Relaxed structures: Fm-3m Co(100) on Pm-3m YMg(100)

5 cells of Co(100) on 2 of YMg(100), with [031] along [011]; the film is strained by −2.9% and −2.9% in the plane and +3.2% along its normal. The learned potential PET-MAD placed the film on the substrate, for up to three pairs of terminations. DFT then relaxed up to 6 Å on each side of the interface, with the rest of the substrate held and the rest of the film rigid, and the same atoms of each slab alone.

The interface (Co35Mg8Y8), relaxed in r2SCAN+rVV10:
51
Lattice="3.8025 3.8025 0 -3.8025 3.8025 0 0 0 40.32" pbc="T T F"
Mg 1.901 1.901 6.964
Mg 1.901 5.703 6.964
Y -0.002 3.802 8.907
Y 3.8 3.802 8.907
Mg -1.9 1.901 10.818
Mg -1.9 5.703 10.818
Y 0 0 12.692
Y 0 3.803 12.692
Mg -1.901 1.901 14.593
Mg 1.901 1.901 14.593
Y -3.793 3.804 16.454
Y 0.003 3.789 16.457
Mg -1.871 5.7 18.257
Mg 1.895 5.682 18.281
Y -0.008 3.736 20.275
Y -3.744 3.821 20.27
Co -2.172 2.309 22.341
Co 0.111 1.636 22.543
Co -1.435 4.67 22.485
Co -0.67 6.882 22.649
Co 0.945 3.878 22.663
Co -0.662 3.129 24.347
Co -2.916 3.854 24.338
Co 1.624 2.335 24.419
Co 2.429 4.658 24.392
Co 0.131 5.383 24.374
Co 0.121 1.586 26.164
Co -2.16 2.355 26.174
Co 0.875 3.87 26.161
Co -1.397 4.626 26.169
Co -0.632 6.918 26.159
Co 1.643 2.35 27.977
Co -0.638 3.11 27.977
Co -2.92 3.871 27.977
Co 2.404 4.631 27.977
Co 0.122 5.392 27.977
Co 0.122 1.589 29.784
Co -2.159 2.35 29.784
Co 0.883 3.871 29.784
Co -1.399 4.631 29.784
Co -0.638 6.913 29.784
Co 1.643 2.35 31.59
Co -0.638 3.11 31.59
Co -2.92 3.871 31.59
Co 2.404 4.631 31.59
Co 0.122 5.392 31.59
Co 0.122 1.589 33.397
Co -2.159 2.35 33.397
Co 0.883 3.871 33.397
Co -1.399 4.631 33.397
Co -0.638 6.913 33.397

The strained slab of Fm-3m Co(100) alone (Co35), relaxed in r2SCAN+rVV10:
35
Lattice="3.8025 3.8025 0 -3.8025 3.8025 0 0 0 24" pbc="T T F"
Co 0.128 1.582 6.614
Co -2.153 2.343 6.614
Co 0.889 3.864 6.614
Co -1.393 4.624 6.614
Co -0.632 6.905 6.614
Co 1.649 2.343 8.37
Co -0.632 3.103 8.37
Co -2.914 3.864 8.37
Co 2.41 4.624 8.37
Co 0.128 5.385 8.37
Co 0.128 1.582 10.193
Co -2.153 2.343 10.193
Co 0.889 3.864 10.193
Co -1.393 4.624 10.193
Co -0.632 6.906 10.193
Co 1.649 2.343 12
Co -0.632 3.103 12
Co -2.914 3.864 12
Co 2.41 4.624 12
Co 0.128 5.385 12
Co 0.128 1.582 13.807
Co -2.153 2.343 13.807
Co 0.889 3.864 13.807
Co -1.393 4.624 13.807
Co -0.632 6.906 13.807
Co 1.649 2.343 15.614
Co -0.632 3.103 15.614
Co -2.914 3.864 15.614
Co 2.41 4.624 15.614
Co 0.128 5.385 15.614
Co 0.128 1.582 17.421
Co -2.153 2.343 17.421
Co 0.889 3.864 17.421
Co -1.393 4.624 17.421
Co -0.632 6.906 17.421

The interface (Co35Mg8Y8), relaxed in r2SCAN+rVV10:
51
Lattice="3.8025 3.8025 0 -3.8025 3.8025 0 0 0 38.4" pbc="T T F"
Y -0.003 3.804 6.685
Y 3.8 3.804 6.685
Mg -1.902 1.904 8.512
Mg 1.901 1.904 8.512
Y -0.004 3.805 10.409
Y 3.798 3.805 10.409
Mg -1.901 1.901 12.301
Mg 1.901 1.901 12.301
Y 0 0 14.202
Y 0 3.803 14.202
Mg 1.772 1.818 16.068
Mg -1.764 1.989 16.068
Y 0.18 4.072 17.942
Y -0.162 7.344 17.942
Mg 1.52 1.64 19.134
Mg -1.5 2.171 19.134
Co -0.37 0.761 20.957
Co 0.404 3.058 20.955
Co -1.884 3.809 21.052
Co 1.077 5.279 21.089
Co -1.042 6.142 21.082
Co 1.168 1.544 22.837
Co -1.132 2.274 22.838
Co 1.919 3.81 22.863
Co -0.366 4.546 22.862
Co 0.401 6.877 22.862
Co -0.363 0.773 24.632
Co 0.399 3.045 24.632
Co -1.883 3.811 24.63
Co 1.162 5.337 24.629
Co -1.126 6.087 24.629
Co 1.159 1.529 26.44
Co -1.123 2.289 26.44
Co 1.919 3.811 26.44
Co -0.362 4.571 26.44
Co 0.398 6.852 26.44
Co -0.362 0.768 28.247
Co 0.398 3.05 28.247
Co -1.883 3.811 28.247
Co 1.159 5.332 28.247
Co -1.123 6.092 28.247
Co 1.159 1.529 30.054
Co -1.123 2.289 30.054
Co 1.919 3.811 30.054
Co -0.362 4.571 30.054
Co 0.398 6.852 30.054
Co -0.362 0.768 31.861
Co 0.398 3.05 31.861
Co -1.883 3.811 31.861
Co 1.159 5.332 31.861
Co -1.123 6.092 31.861
